Computed properties of Tl2SBr3Cl3 (Fmm2)

This crystal was derived from K2SCl6 (C2/m; itself a constructed crystal) by replacing K by Tl, then replacing 50% of the Cl by Br in an ordered pattern.

Method
The geometry is from HSE06 (our DFT code, 420 eV cutoff) under symmetry constraints. Values from r2SCAN (our DFT code) and the machine-learned potential PET-OMAD-S follow a separate relaxation.

Computing times, on virtual CPUs of a shared AMD EPYC server
Method | k-points | One run
HSE06 (our DFT code) | 4×4×4 | 95 s on 2 CPUs
r2SCAN (our DFT code) | 4×4×4 | 49 s on 1 CPU
LAK (VASP) | 4×4×4 | not given
LC-ωPBE (our DFT code) | 3×3×3 | 98 s on 1 CPU
PET-OMAD-S | n/a | under 1 s on 1 CPU
One run is the wall time to compute the 9-atom cell from scratch, at fixed geometry with those k-points, plus any analysis of its bands, orbitals and charges, which differs between methods. Semilocal runs correct the energies, forces and stresses of LC-ωPBE (our DFT code) for a coarse k-mesh, and a single run's time leaves them out.

Spin-orbit coupling is left out of the properties listed below, though the crystal holds Tl. The formation energy's elemental references include the Br2 molecule and the S8 molecule.

Structure
The crystal is orthorhombic (Fmm2). Its primitive cell in fractional coordinates:
a, b, c = 7.197, 7.258, 7.21 Å; α, β, γ = 120.34°, 119.5°, 59.84°
S 0.9971 0.9971 0.9971
Br 0.2387 0.2387 0.2387
Br 0.7566 0.2386 0.7566
Br 0.2386 0.7566 0.2386
Cl 0.7719 0.7719 0.7719
Cl 0.7688 0.2244 0.2244
Cl 0.2244 0.7688 0.7688
Tl 0.252 0.252 0.752
Tl 0.752 0.752 0.252

Properties
Band gap (eV): HSE06 gives 2.45, r2SCAN gives 1.79
Formation energy (eV/atom): HSE06 gives −0.470, r2SCAN gives −0.630, PET-OMAD-S gives −0.553
Volume per atom (Å³): HSE06 gives 29.59, r2SCAN gives 28.34, PET-OMAD-S gives 26.49
Harmonic-mean electron mass (m_e): r2SCAN gives 0.459

In HSE06 the gap is indirect. LC-ωPBE typically makes a semiconductor's gap 4.5 eV too wide. The hybrid LC-ωPBE in our DFT code disagrees on the band gap, giving 6.78 eV. Local-orbital LDA in the program SIESTA disagrees on the formation energy, giving −0.883 eV/atom.

Stability
At 0 K, HSE06 finds a vibration that is very soft or unstable, though r2SCAN finds no imaginary vibration at the zone centre.